Relaxed structures from a DFT study of Ru(cyclo[CH2CHCHCHCHCH])(CO)3 adsorbed on Ru/Si-terminated CsCl-type RuSi(110)

They can include metastable forms and reference structures, such as a clean host or a free molecule. Learned potentials proposed many of the starting structures, and made any amorphous part.

A slab (C9H7O3Ru57Si56), relaxed in rev-vdW-DF2 with the first 56 atoms held:
132
Lattice="14.3579 0 0 -4.786 11.8446 0 0 0 25" pbc="T T F"
Si 3.59 0 6
Si 10.768 0 6
Ru 1.196 0.846 6
Ru 8.375 0.846 6
Si 5.982 1.692 6
Si 13.161 1.692 6
Ru 3.59 2.538 6
Ru 10.768 2.538 6
Si 1.196 3.384 6
Si 8.375 3.384 6
Ru -1.196 4.23 6
Ru 5.982 4.23 6
Si 3.59 5.076 6
Si 10.768 5.076 6
Ru 1.196 5.922 6
Ru 8.375 5.922 6
Si -1.196 6.768 6
Si 5.982 6.768 6
Ru 3.59 7.614 6
Ru 10.768 7.614 6
Si 1.197 8.46 6
Si 8.375 8.46 6
Ru -1.196 9.306 6
Ru 5.982 9.306 6
Si -3.59 10.152 6
Si 3.59 10.152 6
Ru 1.197 10.999 6
Ru 8.375 10.999 6
Si 0 0 8.072
Si 7.179 0 8.072
Ru 4.786 0.846 8.072
Ru 11.965 0.846 8.072
Si 2.393 1.692 8.072
Si 9.572 1.692 8.072
Ru 0 2.538 8.072
Ru 7.179 2.538 8.072
Si 4.786 3.384 8.072
Si 11.965 3.384 8.072
Ru 2.393 4.23 8.072
Ru 9.572 4.23 8.072
Si 0 5.076 8.072
Si 7.179 5.076 8.072
Ru -2.393 5.922 8.072
Ru 4.786 5.922 8.072
Si 2.393 6.768 8.072
Si 9.572 6.768 8.072
Ru 0 7.614 8.072
Ru 7.179 7.614 8.072
Si -2.393 8.46 8.072
Si 4.786 8.46 8.072
Ru 2.393 9.306 8.072
Ru 9.572 9.306 8.072
Si 0 10.152 8.072
Si 7.179 10.152 8.072
Ru -2.393 10.999 8.072
Ru 4.786 10.999 8.072
Ru 1.184 0.864 10.074
Ru 8.342 0.877 10.14
Ru 3.62 2.491 10.113
Ru 10.758 2.529 10.086
Ru -1.198 4.228 10.088
Ru 6.017 4.191 10.109
Ru 8.383 5.926 10.088
Ru 1.133 5.982 10.132
Ru 3.557 7.638 10.09
Ru 10.785 7.624 10.088
Ru -1.161 9.29 10.105
Ru 5.981 9.277 10.071
Ru 8.372 10.994 10.084
Si 10.79 0.003 10.155
Si 5.982 1.693 10.204
Si 13.159 1.695 10.191
Si 1.18 3.38 10.168
Si 8.383 3.392 10.21
Si 3.598 5.06 10.159
Si 10.768 5.074 10.169
Si -1.213 6.773 10.226
Si 6.001 6.768 10.165
Si 8.374 8.456 10.19
Si -3.615 10.144 10.161
Si 3.619 10.132 10.203
Ru 1.226 10.997 10.197
Si -1.237 11.838 10.183
Si 1.187 8.464 10.262
Ru 11.968 0.843 12.121
Ru 0.002 2.545 12.13
Ru 2.358 4.241 12.085
Ru 9.588 4.24 12.123
Ru 4.811 5.941 12.08
Ru 11.941 5.892 12.13
Si 2.446 6.696 12.123
Ru 7.185 7.597 12.13
Ru 9.561 9.3 12.125
Si -0.071 10.211 12.141
Ru -2.474 10.974 12.09
Ru 4.886 10.996 12.092
Si 4.726 3.472 12.233
Si 2.561 11.766 12.21
Ru 4.662 0.897 12.311
Si 2.326 1.696 12.254
Si 9.601 1.729 12.252
Ru 7.087 2.572 12.289
Si 11.966 3.361 12.302
Si -0.027 5.082 12.271
Si 7.194 5.09 12.283
Si 9.567 6.779 12.327
Ru -0.046 7.733 12.336
Si -2.451 8.438 12.274
Si 4.851 8.48 12.265
Ru 2.438 9.206 12.321
Si 9.529 11.841 12.329
Si 7.234 10.146 12.353
Ru 6.611 0.537 14.284
C 4.478 1.012 14.255
C 6.838 2.581 14.353
C 0.838 7.56 14.443
C 2.173 8.182 14.404
H 3.03 7.523 14.569
C -0.283 8.377 14.634
H -0.872 10.453 14.574
H 0.791 6.496 14.684
C 2.343 9.54 14.727
H -1.217 7.884 14.916
H 3.363 9.844 14.972
C -0.159 9.813 15.127
C 1.261 10.414 15.21
C 8.223 0.489 15.297
O 3.917 1.187 15.274
O 6.785 3.334 15.26
O 9.193 0.546 15.924
H -0.583 9.808 16.15
H 1.485 10.697 16.251

A slab (C9H7O3Ru57Si56), relaxed in rev-vdW-DF2 with the first 56 atoms held:
132
Lattice="14.3579 0 0 -4.786 11.8446 0 0 0 25" pbc="T T F"
Si 3.59 0 6
Si 10.768 0 6
Ru 1.196 0.846 6
Ru 8.375 0.846 6
Si 5.982 1.692 6
Si 13.161 1.692 6
Ru 3.59 2.538 6
Ru 10.768 2.538 6
Si 1.196 3.384 6
Si 8.375 3.384 6
Ru -1.196 4.23 6
Ru 5.982 4.23 6
Si 3.59 5.076 6
Si 10.768 5.076 6
Ru 1.196 5.922 6
Ru 8.375 5.922 6
Si -1.196 6.768 6
Si 5.982 6.768 6
Ru 3.59 7.614 6
Ru 10.768 7.614 6
Si 1.197 8.46 6
Si 8.375 8.46 6
Ru -1.196 9.306 6
Ru 5.982 9.306 6
Si -3.59 10.152 6
Si 3.59 10.152 6
Ru 1.197 10.999 6
Ru 8.375 10.999 6
Si 0 0 8.072
Si 7.179 0 8.072
Ru 4.786 0.846 8.072
Ru 11.965 0.846 8.072
Si 2.393 1.692 8.072
Si 9.572 1.692 8.072
Ru 0 2.538 8.072
Ru 7.179 2.538 8.072
Si 4.786 3.384 8.072
Si 11.965 3.384 8.072
Ru 2.393 4.23 8.072
Ru 9.572 4.23 8.072
Si 0 5.076 8.072
Si 7.179 5.076 8.072
Ru -2.393 5.922 8.072
Ru 4.786 5.922 8.072
Si 2.393 6.768 8.072
Si 9.572 6.768 8.072
Ru 0 7.614 8.072
Ru 7.179 7.614 8.072
Si -2.393 8.46 8.072
Si 4.786 8.46 8.072
Ru 2.393 9.306 8.072
Ru 9.572 9.306 8.072
Si 0 10.152 8.072
Si 7.179 10.152 8.072
Ru -2.393 10.999 8.072
Ru 4.786 10.999 8.072
Ru 1.147 0.912 10.144
Ru 8.382 0.86 10.083
Ru 10.787 2.549 10.079
Ru 3.56 2.556 10.114
Ru -1.153 4.195 10.136
Ru 5.974 4.223 10.078
Ru 8.374 5.916 10.083
Ru 3.579 7.62 10.085
Ru 10.773 7.613 10.083
Ru -1.172 9.277 10.112
Ru 5.982 9.302 10.084
Ru 1.199 10.999 10.075
Ru 8.392 10.989 10.073
Si 3.593 0.003 10.178
Si 5.983 1.688 10.181
Si 13.14 1.675 10.2
Si 1.189 3.372 10.224
Si 8.368 3.382 10.174
Si 3.612 5.083 10.183
Si 10.742 5.07 10.176
Ru 1.203 5.926 10.154
Si -1.219 6.765 10.192
Si 5.997 6.774 10.173
Si 1.203 8.482 10.196
Si 8.377 8.458 10.181
Si -3.592 10.144 10.18
Si 3.588 10.163 10.182
Si 5.972 11.831 10.164
Ru 4.802 0.826 12.117
Ru 11.929 0.782 12.096
Ru 7.173 2.55 12.123
Ru 9.548 4.196 12.122
Ru 11.917 5.907 12.113
Ru 4.827 5.951 12.1
Ru 7.199 7.617 12.12
Ru 2.4 9.337 12.121
Ru 9.569 9.294 12.126
Ru -2.402 11.012 12.101
Ru 4.783 11.004 12.117
Si 11.886 3.346 12.208
Si 4.826 3.373 12.218
Ru 2.462 4.196 12.231
Si -0.035 5.053 12.184
Si 2.491 6.851 12.195
Ru -0.061 7.639 12.235
Si 9.558 11.803 12.223
Si 7.205 0.033 12.315
Si 2.409 1.673 12.277
Si 9.541 1.674 12.326
Si 7.203 5.085 12.325
Si 9.547 6.75 12.307
Si -2.426 8.476 12.263
Si 4.844 8.507 12.3
Si 7.156 10.12 12.342
Si -0.012 10.165 12.262
Ru -0.093 2.549 12.364
Ru 1.296 6.006 14.126
C 2.712 4.485 14.307
H -1.793 5.346 14.311
C -0.087 7.476 14.385
C -0.76 2.098 14.65
H 13.887 1.049 14.733
C 0.256 3.063 14.724
H 1.27 2.681 14.845
C 12.249 2.445 15.102
H 11.52 1.638 15.207
O 3.369 3.992 15.153
C 0.004 4.433 15.191
O -0.677 8.061 15.219
C -1.461 4.84 15.278
C 11.942 3.706 15.469
C 2.134 6.73 15.677
H 10.943 3.94 15.847
H -1.605 5.626 16.034
H 0.534 4.575 16.147
O 2.658 7.185 16.598

A slab (C9H7O3Ru57Si56), relaxed in rev-vdW-DF2 with the first 56 atoms held:
132
Lattice="14.3579 0 0 -4.786 11.8446 0 0 0 25" pbc="T T F"
Si 3.59 0 6
Si 10.768 0 6
Ru 1.196 0.846 6
Ru 8.375 0.846 6
Si 5.982 1.692 6
Si 13.161 1.692 6
Ru 3.59 2.538 6
Ru 10.768 2.538 6
Si 1.196 3.384 6
Si 8.375 3.384 6
Ru -1.196 4.23 6
Ru 5.982 4.23 6
Si 3.59 5.076 6
Si 10.768 5.076 6
Ru 1.196 5.922 6
Ru 8.375 5.922 6
Si -1.196 6.768 6
Si 5.982 6.768 6
Ru 3.59 7.614 6
Ru 10.768 7.614 6
Si 1.197 8.46 6
Si 8.375 8.46 6
Ru -1.196 9.306 6
Ru 5.982 9.306 6
Si -3.59 10.152 6
Si 3.59 10.152 6
Ru 1.197 10.999 6
Ru 8.375 10.999 6
Si 0 0 8.072
Si 7.179 0 8.072
Ru 4.786 0.846 8.072
Ru 11.965 0.846 8.072
Si 2.393 1.692 8.072
Si 9.572 1.692 8.072
Ru 0 2.538 8.072
Ru 7.179 2.538 8.072
Si 4.786 3.384 8.072
Si 11.965 3.384 8.072
Ru 2.393 4.23 8.072
Ru 9.572 4.23 8.072
Si 0 5.076 8.072
Si 7.179 5.076 8.072
Ru -2.393 5.922 8.072
Ru 4.786 5.922 8.072
Si 2.393 6.768 8.072
Si 9.572 6.768 8.072
Ru 0 7.614 8.072
Ru 7.179 7.614 8.072
Si -2.393 8.46 8.072
Si 4.786 8.46 8.072
Ru 2.393 9.306 8.072
Ru 9.572 9.306 8.072
Si 0 10.152 8.072
Si 7.179 10.152 8.072
Ru -2.393 10.999 8.072
Ru 4.786 10.999 8.072
Ru 1.213 0.867 10.082
Ru 8.359 0.877 10.106
Ru 10.766 2.545 10.091
Ru -1.195 4.226 10.088
Ru 1.206 5.898 10.089
Ru 8.348 5.918 10.077
Ru 3.634 7.555 10.125
Ru 10.758 7.604 10.083
Ru -1.201 9.308 10.086
Ru 5.979 9.3 10.078
Ru 1.16 11.046 10.123
Ru 8.382 11.014 10.086
Si 5.989 1.681 10.164
Si 13.157 1.689 10.176
Ru 3.615 2.525 10.17
Si 1.165 3.375 10.197
Si 8.412 3.401 10.175
Ru 5.983 4.201 10.191
Si 3.6 5.075 10.248
Si 10.772 5.088 10.181
Si -1.201 6.768 10.176
Si 5.994 6.785 10.216
Si 1.183 8.463 10.17
Si 8.376 8.469 10.17
Si -3.598 10.15 10.178
Si 3.6 10.158 10.167
Si -1.222 11.82 10.191
Si 5.992 11.837 10.182
Ru 11.962 0.856 12.124
Ru -0.038 2.511 12.129
Ru 9.581 4.289 12.114
Ru -2.379 5.93 12.122
Si 2.334 6.83 12.138
Ru -0.026 7.62 12.116
Ru 7.208 7.657 12.128
Ru 2.415 9.309 12.085
Ru 9.563 9.305 12.114
Ru -2.436 10.992 12.117
Ru 4.804 10.973 12.111
Si 2.329 1.702 12.197
Si 9.628 1.659 12.218
Si 4.737 3.381 12.246
Ru 2.371 4.277 12.225
Si 7.205 5.15 12.185
Si 0.007 10.107 12.24
Ru 4.786 0.784 12.298
Ru 7.302 2.486 12.252
Si 11.952 3.395 12.303
Si -0.048 5.059 12.263
Ru 4.797 5.87 12.319
Si 9.618 6.81 12.334
Si -2.428 8.446 12.325
Si 4.805 8.469 12.288
Si 7.204 10.189 12.327
Si 2.433 11.797 12.287
Si 9.528 11.807 12.334
C 7.642 2.927 14.225
C 4.326 0.656 14.336
Ru 5.698 2.193 14.422
C 2.631 4.676 14.411
C 3.679 5.709 14.401
H 3.36 6.749 14.526
H 1.656 5.126 14.63
C 5.033 5.404 14.676
O 8.496 3.349 14.928
H 5.706 6.238 14.891
O 3.634 0.01 15.041
H 2.352 2.6 15.062
C 2.875 3.514 15.379
C 5.359 4.151 15.401
C 4.31 3.241 15.752
C 6.344 1.405 15.995
H 6.204 4.264 16.083
H 2.38 3.794 16.334
H 4.392 2.751 16.726
O 6.744 0.902 16.955

A slab (C9H7O3Ru57Si56), relaxed in rev-vdW-DF2 with the first 56 atoms held:
132
Lattice="14.3579 0 0 -4.786 11.8446 0 0 0 25" pbc="T T F"
Si 3.59 0 6
Si 10.768 0 6
Ru 1.196 0.846 6
Ru 8.375 0.846 6
Si 5.982 1.692 6
Si 13.161 1.692 6
Ru 3.59 2.538 6
Ru 10.768 2.538 6
Si 1.196 3.384 6
Si 8.375 3.384 6
Ru -1.196 4.23 6
Ru 5.982 4.23 6
Si 3.59 5.076 6
Si 10.768 5.076 6
Ru 1.196 5.922 6
Ru 8.375 5.922 6
Si -1.196 6.768 6
Si 5.982 6.768 6
Ru 3.59 7.614 6
Ru 10.768 7.614 6
Si 1.197 8.46 6
Si 8.375 8.46 6
Ru -1.196 9.306 6
Ru 5.982 9.306 6
Si -3.59 10.152 6
Si 3.59 10.152 6
Ru 1.197 10.999 6
Ru 8.375 10.999 6
Si 0 0 8.072
Si 7.179 0 8.072
Ru 4.786 0.846 8.072
Ru 11.965 0.846 8.072
Si 2.393 1.692 8.072
Si 9.572 1.692 8.072
Ru 0 2.538 8.072
Ru 7.179 2.538 8.072
Si 4.786 3.384 8.072
Si 11.965 3.384 8.072
Ru 2.393 4.23 8.072
Ru 9.572 4.23 8.072
Si 0 5.076 8.072
Si 7.179 5.076 8.072
Ru -2.393 5.922 8.072
Ru 4.786 5.922 8.072
Si 2.393 6.768 8.072
Si 9.572 6.768 8.072
Ru 0 7.614 8.072
Ru 7.179 7.614 8.072
Si -2.393 8.46 8.072
Si 4.786 8.46 8.072
Ru 2.393 9.306 8.072
Ru 9.572 9.306 8.072
Si 0 10.152 8.072
Si 7.179 10.152 8.072
Ru -2.393 10.999 8.072
Ru 4.786 10.999 8.072
Ru 8.399 0.842 10.078
Ru 1.18 0.872 10.116
Ru 3.59 2.535 10.078
Ru 5.981 4.223 10.085
Ru 1.171 5.913 10.083
Ru 8.389 5.895 10.093
Ru 3.581 7.611 10.078
Ru 10.759 7.61 10.09
Ru -1.19 9.292 10.07
Ru 5.984 9.318 10.068
Ru 1.204 11.008 10.084
Ru 8.365 11.021 10.106
Si 10.76 0.004 10.191
Si 5.975 1.678 10.171
Si 13.166 1.675 10.231
Ru 10.738 2.595 10.156
Si 1.208 3.381 10.216
Si 8.35 3.365 10.191
Ru -1.163 4.162 10.158
Si 3.59 5.081 10.164
Si 10.768 5.09 10.193
Si -1.2 6.782 10.194
Si 5.97 6.778 10.171
Si 1.193 8.459 10.179
Si 8.37 8.459 10.172
Si -3.584 10.136 10.175
Si 3.586 10.149 10.178
Si -1.185 11.831 10.173
Ru 4.772 0.837 12.126
Ru 7.154 2.469 12.105
Ru 2.429 4.27 12.11
Ru 4.776 5.925 12.115
Ru 11.96 5.927 12.117
Ru 0.013 7.628 12.13
Ru 7.152 7.632 12.1
Ru 2.38 9.304 12.117
Ru 9.553 9.316 12.117
Ru -2.365 10.956 12.098
Ru 4.772 10.962 12.12
Ru 11.915 0.876 12.168
Si 2.467 1.686 12.189
Si 12.094 3.416 12.235
Si 0.048 5.12 12.231
Si 7.089 5.105 12.199
Si 7.154 10.135 12.234
Si -4.764 11.806 12.198
Si 9.546 1.661 12.344
Ru 0.087 2.46 12.339
Si 4.797 3.383 12.331
Ru 9.388 4.325 12.277
Si 2.412 6.799 12.338
Si 9.557 6.814 12.253
Si 4.75 8.432 12.316
Si -2.391 8.461 12.323
Si 0.019 10.164 12.327
Si 2.364 11.812 12.31
H 12.409 0.204 14.162
C 9.032 4.242 14.224
Ru 10.828 2.901 14.261
C 0.772 2.126 14.554
H 1.673 2.741 14.644
C -0.478 2.796 14.56
H -0.445 3.879 14.707
C 0.86 0.76 15.065
O 8.348 4.561 15.126
H 1.856 0.327 15.197
C 12.754 0.605 15.177
C 12.684 2.124 15.159
C 14.115 0.056 15.407
C 11.324 4.366 15.379
C 9.861 1.762 15.452
H 9.426 10.881 15.789
H 12.012 0.177 15.868
O 11.599 5.203 16.125
O 9.294 1.078 16.19
H 12.649 2.466 16.21
